Relaxed structures: amorphous Ge20Ga12S38Te30

A learned potential made each cell by melting and quenching, and DFT then relaxed it at 0 K.

A cell of the glass, with its volume free (12 Ga, 20 Ge, 38 S and 30 Te atoms), relaxed in r2SCAN+rVV10:
100
Lattice="14.1955 0 0 0 14.1955 0 0 0 14.1955" pbc="T T T"
S 10.259 0.032 0.86
Ga 14.176 0.543 0.934
S 2.075 1.482 1.027
Te 5.731 3.577 0.994
Te 1.971 9.032 0.96
S 4.113 12.614 0.987
Ga 6.395 13.411 1.032
Ge 8.318 3.945 1.342
Te 1.19 5.152 1.282
S 7.956 12.04 1.91
Te 8.262 6.55 2.003
Ge 3.419 0.233 2.214
Ga 3.469 10.78 2.326
Te 13.837 9.192 2.417
Te 5.867 1.274 2.678
S 12.07 5.678 2.75
S 5.344 9.578 2.665
Ge 11.506 13.867 2.667
S 11.366 11.605 2.841
S 9.427 2.866 2.921
Ge 14.13 6.64 2.961
S 13.391 0.625 3.092
S 4.182 6.687 3.094
Ge 6.771 11.034 3.473
Ge 10.281 6.55 3.787
Ga 6.302 6.594 3.917
S 2.884 3.394 3.972
S 2.08 11.45 3.976
S 10.4 8.775 4.05
Ge 3.11 13.345 4.388
S 6.526 4.324 4.486
S 10.136 14.07 4.526
Ge 3.025 5.515 4.587
Ge 8.327 9.481 4.721
Ga 8.785 3.799 4.902
S 0.961 6.36 4.978
Ge 11.056 12.014 5.017
Te 5.731 12.99 5.017
S 7.107 7.872 5.645
S 9.883 5.57 5.717
S 1.838 0.253 5.789
S 13.066 12.326 5.855
Ga 2.718 2.33 5.984
S 12.419 2.6 5.989
S 8.587 1.977 6.31
Ga 10.788 1.192 6.377
Te 4.396 9.66 6.546
S 4.991 2.1 6.568
Ge 5.633 4.276 6.556
S 4.078 5.853 6.582
Te 9.085 11.136 6.62
S 1.433 3.616 7.322
Te 1.888 8.864 7.653
Te 2.588 11.492 7.907
Ga 12.512 3.584 8.007
S 7.164 4.796 8.028
S 13.114 5.744 7.952
Ga 12.493 12.413 8.045
Te 11.621 9.834 8.145
S 10.752 13.993 8.265
Ga 8.138 2.778 8.424
Ge 6.269 10.394 8.672
S 3.251 0.264 8.909
Ga 5.018 1.613 8.916
S 13.57 1.797 9.299
Ge 2.227 3.847 9.37
S 7.103 1.13 9.53
Te 10.328 3.553 9.649
S 4.449 3.742 9.6
Te 6.231 7.829 9.625
S 2.008 6.046 9.784
Te 9.015 7.173 9.786
Te 0.161 12.341 9.814
Te 13.792 9.304 9.913
Ga 11.445 1.224 10.035
Te 12.394 6.655 10.093
Ge 10.069 9.487 10.302
Te 4.235 11.096 10.434
Te 8.513 11.51 10.4
Ge 2.933 13.655 11.025
Te 0.872 2.589 11.192
S 10.958 0.137 11.907
Ge 5.321 3.676 12.035
Ge 2.24 6.014 11.995
Ge 5.594 7.847 12.243
S 3.32 7.936 12.384
Te 11.659 9.348 12.385
Te 4.551 1.02 12.612
S 3.04 4.06 12.762
Te 7.085 14.097 12.855
Te 5.691 10.366 13.036
Te 1.318 10.948 13.118
Ge 8.299 11.268 13.126
S 6.44 6.133 13.222
Te 14.142 6.196 13.202
Te 9.56 3.702 13.266
Ge 11.115 1.582 13.63
Te 9.272 8.825 13.658
Te 13.453 12.428 14.028
S 13.121 2.325 14.078

A cell of the glass, with its volume free (12 Ga, 20 Ge, 38 S and 30 Te atoms), relaxed in r2SCAN+rVV10:
100
Lattice="14.2534 0 0 0 14.2534 0 0 0 14.2534" pbc="T T T"
S 3.594 0.762 0.005
S 11.186 1.646 0.15
Ge 13.166 2.583 0.294
S 5.955 4.645 0.55
Te 6.34 11.763 0.47
S 12.815 4.729 0.564
Ga 3.963 5.634 0.714
S 2.166 4.236 0.923
Ge 2.493 8.388 0.857
S 12.926 10.05 0.942
S 2.434 10.571 0.918
Ge 11.534 11.744 0.906
S 0.452 7.555 1.001
Ge 0.058 13.82 1.697
S 9.896 10.54 1.812
S 0.065 1.765 2.026
S 8.789 14.233 1.989
Ge 8.315 12.062 2.103
Ga 3.502 0.658 2.24
Ga 10.931 0.747 2.218
Te 10.11 6.047 2.206
S 12.264 13.14 2.616
Te 7.537 6.912 2.655
S 4.103 2.746 3.019
Te 3.699 7.346 2.989
S 5.611 14.069 3.229
S 7.524 2.954 3.287
Te 1.908 13.194 3.335
S 11.246 2.415 3.805
S 7.815 11.372 4.238
Ge 5.734 1.835 4.29
Te 1.23 7.661 4.341
S 4.322 10.606 4.312
Te 1.881 3.564 4.593
Ge 7.294 4.913 4.57
Ge 7.95 8.961 4.55
Te 13.654 10.293 4.681
Ga 5.684 12.327 4.809
Ga 9.227 2.489 4.906
S 10.032 8.56 5.138
S 5.299 4.911 5.624
S 11.673 11.636 5.603
S 8.655 0.484 5.754
Te 13.703 4.516 5.768
S 13.66 0.276 5.946
Ga 12.469 2.183 5.877
S 9.014 4.517 5.898
Ge 4.378 9.627 6.327
Te 2.773 1.791 6.496
Ge 5.173 2.808 6.55
Te 1.274 11.241 6.482
Ge 2.414 8.075 6.681
Te 6.656 8.398 6.698
Ga 10.319 10.112 6.779
Ge 12.179 13.317 7.107
Te 5.633 13.413 7.136
S 8.667 11.6 7.223
Ge 10.136 0.439 7.439
S 11.026 2.474 7.59
S 1.043 9.326 7.934
Te 2.78 5.906 8.085
Ge 0.344 4.919 8.255
Te 4.087 11.413 8.289
S 11.261 9.153 8.578
Te 6.628 2.682 8.67
Te 9.387 5.753 8.977
S 13.221 6.479 9.04
S 0.56 3.004 9.275
Ge 9.079 12.112 9.321
Te 13.203 12.568 9.394
S 9.271 0.091 9.468
Ge 11.184 10.968 9.835
Te 8.088 7.799 10.245
Te 3.381 14.161 10.294
Ge 11.543 5.673 10.389
Ge 5.262 1.684 10.776
Te 7.035 11.448 10.772
Te 5.829 6.346 10.915
S 11.832 3.663 11.206
Te 3.122 9.927 11.234
Ga 14.094 3.789 11.301
Te 3.733 3.698 11.483
Te 0.394 9.9 11.619
S 0.982 5.627 11.921
Te 10.868 10.115 12.255
Te 3.532 12.378 12.425
Te 7.188 1.231 12.54
Te 11.848 7.304 12.462
S 0.304 2.052 12.803
Ge 7.695 12.926 12.797
S 8.84 4.632 12.891
Te 10.447 12.967 12.963
Ge 6.994 5.828 13.179
Ga 2.535 2.606 13.535
S 3.769 7.419 13.595
Ga 9.752 6.48 13.851
S 7.849 7.806 13.898
S 14.249 13.137 13.865
Ga 0.461 10.874 14.031
Ga 0.559 5.596 14.109

A cell of the glass, with its volume free (12 Ga, 20 Ge, 38 S and 30 Te atoms), relaxed in r2SCAN+rVV10:
100
Lattice="14.2919 0 0 0 14.2919 0 0 0 14.2919" pbc="T T T"
S 0.584 8.636 0.001
S 10.628 3.554 0.334
Ge 0.867 14.01 0.383
S 4.189 4.421 0.51
Ga 9.437 13.828 0.583
S 13.163 0.825 0.913
Te 5.319 11.556 0.902
S 10.79 12.052 0.9
Ga 4.43 6.616 1.19
S 0.14 11.982 1.282
Ge 7.875 5.826 1.465
Te 13.437 5.546 1.642
Ga 1.705 8.858 1.901
Ga 12.474 13.102 1.907
S 9.756 6.9 1.993
Ge 4.965 14.269 1.95
S 2.441 0.075 2.062
Ge 9.622 2.915 2.188
S 6.31 7.138 2.318
S 3.283 10.567 2.295
S 7.573 3.835 2.417
S 9.331 0.721 2.526
Te 8.555 10.764 2.709
S 2.786 7.07 2.827
Ga 1.886 12.291 2.816
S 2.093 3.395 3.226
Ge 11.35 5.72 3.151
S 13.971 9.361 3.215
Ga 1.126 5.431 3.332
S 10.758 3.683 3.942
Te 6.345 10.122 4.287
Te 5.391 1.876 4.44
Te 12.099 12.878 4.545
Te 5.079 13.437 4.479
Ge 13.929 10.976 4.844
S 11.387 7.068 4.916
Ge 9.606 11.759 4.881
S 1.422 12.238 5.014
Ge 2.988 2.642 5.109
Ga 13.413 8.008 5.089
Te 7.695 6.114 5.361
Te 0.639 6.059 5.837
Ge 7.545 8.632 6.029
S 1.841 0.991 6.105
Te 8.66 13.871 6.157
Te 3.409 9.709 6.348
S 13.461 9.745 6.593
Te 9.811 9.782 6.597
Te 3.248 6.989 6.782
S 3.097 3.926 6.984
Ge 8.471 5.344 7.721
Ge 1.705 2.355 7.875
Te 6.816 3.291 7.948
Te 7.221 12.416 7.864
Te 10.974 4.67 8.029
Te 5.821 8.614 8.057
S 13.949 3.067 8.231
Te 11.671 7.253 8.512
Ge 2.011 10.558 8.654
Te 11.311 12.465 8.749
S 0.143 13.849 8.717
Te 3.789 12.629 8.979
Te 10.784 0.873 9.188
Ge 5.377 5.283 9.402
Te 1.23 5.786 9.444
Ga 13.28 1.342 9.62
Te 7.702 6.945 9.684
S 2.723 1.868 9.811
Te 9.04 11.665 9.96
Ge 1.93 14.069 9.978
S 3.191 9.163 10.117
Ga 7.346 2.691 10.456
S 7.123 0.441 10.679
Ge 1.516 7.95 10.815
S 13.885 9.145 10.792
Ge 12.485 7.396 11.019
Te 5.842 11.001 11.009
S 9.257 3.623 11.132
S 5.388 3.714 11.27
Te 13.767 5.108 11.496
S 13.807 1.778 11.829
Ge 1.011 13.373 12.231
S 13.205 12.599 12.332
Te 7.047 9.069 12.591
Ge 6.496 0.368 12.758
S 2.174 11.454 12.774
Ge 4.271 12.154 12.806
S 4.263 0.139 12.874
S 10.122 0.407 12.854
Ga 12.438 0.372 12.923
Te 9.708 9.843 12.968
Ga 9.291 2.597 13.091
Te 10.962 7.439 13.103
Ge 2.036 7.392 13.155
Ga 5.999 4.235 13.395
Te 1.886 4.776 13.428
S 7.683 5.702 13.545
S 4.093 8.012 13.723
S 7.41 12.925 13.941
S 7.103 2.153 14.009

A cell of the glass, with its volume free (12 Ga, 20 Ge, 38 S and 30 Te atoms), relaxed in r2SCAN+rVV10:
100
Lattice="14.4131 0 0 0 14.4131 0 0 0 14.4131" pbc="T T T"
S 6.107 11.535 0.039
Ga 9.746 12.775 0
S 10.292 10.713 0.548
Te 13.805 11.064 0.494
S 3.052 13.041 0.705
Te 5.525 4.645 0.818
Te 8.328 4.513 0.889
Ge 3.528 1.038 1.005
Te 13.959 3.256 1.227
Ga 0.803 8.981 1.339
Ge 0.6 5.606 1.436
S 5.802 0.66 1.653
Ge 6.513 13.002 1.705
Ge 5.211 10.264 1.756
S 5.897 8.159 2.048
Ge 9.448 1.102 2.125
S 8.755 13.281 2.151
S 2.62 5.109 2.29
Te 11.234 7.045 2.598
Ge 2.147 12.517 2.742
Te 13.959 12.494 2.816
Te 2.764 9.957 2.925
S 11.447 0.754 3.143
Te 13.975 7.385 3.208
S 5.925 11.645 3.406
Te 1.082 1.437 3.595
Te 10.037 9.216 3.632
S 8.457 2.191 3.827
Ge 2.454 3.664 3.998
Ge 10.491 1.963 4.728
Te 4.972 3.479 4.741
Te 2.953 14.006 4.725
S 11.503 3.907 5.129
S 1.07 4.595 5.466
Te 5.633 7.844 5.846
S 13.609 9.797 5.926
Te 7.284 13.922 6.246
Te 9.762 8.481 6.272
S 2.022 7.988 6.448
Ge 8.763 11.436 6.354
S 10.993 12.148 6.431
S 10.56 1.09 6.788
Te 4.903 5.236 6.883
Ge 2.27 5.814 6.888
S 13.02 6.413 7.028
Ge 11.691 10.149 7.027
Ge 11.447 3.097 7.208
Te 4.923 12.418 7.187
Te 2.659 1.449 7.259
Ge 14.352 8.173 7.272
S 13.622 2.848 7.836
Te 7.29 1.791 7.879
Te 2.312 11.255 8.146
Ge 5.804 8.379 8.405
S 10.271 4.343 8.527
Ga 13.927 5.084 8.613
Ga 1.883 13.807 8.688
Te 4.692 2.47 8.837
S 1.722 5.275 8.93
Ge 5.992 10.801 8.923
S 14.046 13.851 9.019
Te 8.539 11.329 9.107
S 7.558 7.23 9.175
S 3.987 7.442 9.345
S 14.318 8.806 9.434
Ge 12.246 9.679 9.427
S 10.831 7.862 9.599
Ge 13.746 1.464 9.782
Ga 8.773 8.851 10.149
Ga 11.287 3.662 10.456
S 3.248 13.876 10.558
S 11.74 1.477 10.7
S 1.052 2.512 10.707
Ga 3.103 11.531 10.671
S 13.189 5.02 10.761
S 5.272 10.938 10.99
Te 6.506 4.545 11.118
Te 11.855 11.496 11.188
Ga 4.637 6.407 11.283
Ga 11.536 6.527 11.391
Ga 2.013 0.853 11.904
S 9.984 4.86 11.854
S 3.004 4.945 12.122
S 8.475 9.385 12.311
S 1.852 10.684 12.316
Te 8.218 1.566 12.598
Te 7.956 13.205 12.562
Ge 4.696 3.703 12.774
S 4.902 8.116 12.832
Ga 10.659 9.863 12.903
S 4.074 1.513 12.992
S 0.402 14.407 13.161
Te 12.298 7.886 13.361
Ga 1.307 12.428 13.579
Te 8.62 7.041 13.902
Te 11.536 3.945 14.144
Te 1.659 7.215 14.087
Ge 10.232 1.629 14.222
S 11.494 14.226 14.161
Ge 6.093 7.198 14.41

A cell of the glass, with its volume free (12 Ga, 20 Ge, 38 S and 30 Te atoms), relaxed in r2SCAN+rVV10:
100
Lattice="14.3396 0 0 0 14.3396 0 0 0 14.3396" pbc="T T T"
Ge 5.507 5.331 0.244
S 2.675 3.672 0.325
Te 6.669 10.414 0.462
S 0.196 9.548 0.657
Ge 13.314 11.434 0.732
S 14.309 1.445 0.81
Te 7.653 3.596 0.848
Te 5.675 0.757 0.894
Te 11.834 6.405 1.152
Te 10.772 10.612 1.187
Te 10.755 0.283 1.309
Ge 8.224 8.165 1.352
Ge 1.561 2.521 1.819
S 2.366 7.005 1.788
Ge 4.053 8.41 2.081
Ga 13.066 0.567 2.476
S 14.067 12.578 2.55
Ge 11.6 8.484 2.677
Te 11.317 4.299 2.844
Te 6.233 7.217 2.933
S 2.762 1.059 3.019
S 0.617 4.164 3.144
Te 8.629 4.238 3.364
S 4.386 4.374 3.53
Ga 2.456 5.604 3.59
Ge 6.549 10.737 3.709
Te 10.321 11.928 3.742
Te 3.834 10.388 3.803
S 6.65 13.046 3.769
S 9.798 7.913 3.887
S 13.353 9.157 3.862
Ga 12.926 11.358 4.168
Ge 3.77 2.469 4.449
S 13.049 1.281 4.606
Ga 0.082 2.993 5.114
S 5.752 1.796 5.169
Ga 9.669 9.766 5.152
Ge 5.652 13.914 5.523
Te 1.906 6.915 5.719
Ge 4.412 7.763 5.818
S 7.548 10.285 6.01
S 2.218 2.554 6.083
S 13.565 12.193 6.149
Te 3.233 13.13 6.116
Te 12.821 6.444 6.41
S 10.215 12.89 6.421
S 8.898 6.062 6.56
S 11.137 9.421 6.813
S 13.73 4.238 6.914
Te 5.171 5.254 7.012
Te 1.78 10.339 7.175
Ge 8.246 12.075 7.243
Ge 11.83 11.452 7.3
S 6.898 13.817 7.395
Ge 10.702 5.966 7.829
Te 4.2 9.319 8.005
Ga 7.27 6.296 8.114
Ga 2.592 2.886 8.462
Ge 3.371 13.944 8.638
S 10.891 3.959 8.817
S 7.081 8.43 8.816
S 4.367 1.563 8.867
S 10.589 0.57 8.953
Te 0.268 8.825 8.968
Te 0.205 2.082 9.086
Te 3.29 5.378 9.113
S 8.692 11.44 9.294
S 10.673 7.622 9.43
S 12.293 11.605 9.439
Te 0.921 13.793 9.445
Ga 10.437 12.823 9.833
Te 4.597 12.13 10.018
S 7.785 5.512 10.316
Ga 8.503 7.751 10.372
Te 14.261 5.886 10.485
Ge 9.692 4.323 10.66
Ge 10.538 1.145 11.078
Ga 11.934 6.889 11.235
Te 1.512 10.079 11.2
S 8.781 2.472 11.465
Ge 3.503 5.303 11.964
S 12.429 1.633 12.093
Te 4.799 7.781 12.051
S 10.028 13.481 12.056
Te 7.56 10.845 12.23
S 10.917 5.169 12.286
S 8.873 8.752 12.327
Ge 4.127 13.3 12.294
S 2.807 0.735 12.41
S 12.122 8.847 12.396
S 5.332 3.815 12.56
Ge 14.289 8.822 12.865
Te 6.554 14.014 12.857
Te 0.685 6.304 13.105
S 13.528 12.564 13.219
Ga 11.924 14.174 13.403
Ga 4.082 2.155 13.67
Te 8 6.116 13.831
Te 2.896 11.552 13.871
Ge 4.359 9.329 14.128

A cell of the glass, with its volume free (12 Ga, 20 Ge, 38 S and 30 Te atoms), relaxed in r2SCAN+rVV10:
100
Lattice="14.2419 0 0 0 14.2419 0 0 0 14.2419" pbc="T T T"
S 8.568 10.369 0.05
Te 2.376 9.161 0.159
Ge 6.552 11.168 0.634
Te 3.662 0.37 0.682
S 10.023 4.783 0.709
Te 0.422 11.191 0.78
Ge 0.164 1.848 0.912
S 13.314 3.781 0.935
Te 11.822 12.704 1.469
Te 7.223 2.352 1.655
S 7.289 12.994 1.707
S 5.943 9.44 1.938
Ge 2.131 12.804 1.945
Ge 11.365 8.604 2.195
Ge 5.76 0.303 2.298
Te 2.186 2.645 2.408
Ge 3.773 9.728 2.351
Ge 13.445 0.237 2.556
Te 5.829 6.169 2.709
Te 9.186 7.305 2.669
Te 3.038 6.056 2.84
Ge 10.71 5.077 2.931
Te 13.144 6.799 3.018
S 3.749 11.819 3.11
Te 11.315 10.866 3.518
S 0.924 13.621 3.671
Te 6.887 3.916 3.886
Te 9.872 0.093 3.952
Te 12.122 1.971 4.209
Te 0.35 3.929 4.185
Te 2.775 8.385 4.3
S 4.964 0.403 4.442
S 7.664 12.231 5.327
Te 7.564 8.759 5.383
Ga 12.67 7.189 5.627
Ge 6.678 14.156 5.819
Te 8.641 1.597 5.929
S 11.594 9.208 5.93
S 13.099 12.553 5.938
S 11.466 5.37 6.289
Ge 6.78 10.766 6.771
S 2.271 14.127 6.866
S 7.992 5.305 7.025
S 4.361 6.912 7.005
Te 4.226 10.638 6.981
Te 12.246 1.863 7.07
Te 4.709 3.121 7.11
Ga 6.604 7.082 7.085
Te 0.632 7.331 7.098
Ga 0.67 12.611 7.317
Te 1.256 4.684 7.437
Ge 9.907 6.372 7.493
Ge 12.004 13.557 7.548
Ge 10.282 8.836 7.701
S 1.277 10.544 7.906
Ge 3.795 12.983 8.016
S 5.933 13.892 7.998
S 10.115 12.569 8.195
Ge 3.805 5.252 8.401
Ge 8.252 9.964 8.683
Ga 5.855 1.883 9.03
S 8.041 2.525 9.014
S 7.032 8.077 9.216
S 13.557 13.362 9.256
S 10.121 5.519 9.649
Te 12.104 9.072 9.696
Te 14.049 4.261 9.913
Ga 2.143 10.963 9.98
S 3.21 12.984 10.142
S 10.967 1.215 10.415
S 6.199 5.2 10.371
Ga 8.17 6.412 10.367
Ge 12.963 11.423 10.395
Ga 9.991 13.254 10.357
S 3.769 9.432 10.465
S 8.535 10.611 10.813
Ge 8.731 1.656 10.931
Te 2.599 6.727 11.035
S 4.969 1.676 11.069
S 8.052 13.831 11.304
S 0.497 10.904 11.565
Te 1.809 4.093 11.75
S 11.648 3.919 11.916
Ga 11.067 6.134 11.89
S 11.507 12.388 11.921
Ga 6.122 3.347 11.977
Ge 4.984 6.258 12.008
Ga 12.101 0.458 12.365
S 8.908 6.937 12.479
Ga 8.099 9.128 12.473
S 8.291 3.079 12.553
Ga 4.289 9.83 12.6
Te 0.433 0.801 12.759
Te 13.149 7.099 13.039
S 5.886 8.125 12.974
S 5.268 11.769 13.178
S 4.942 4.624 13.484
Te 11.853 9.319 13.929
Ge 11.432 3.356 14.058
S 10.907 1.185 14.158
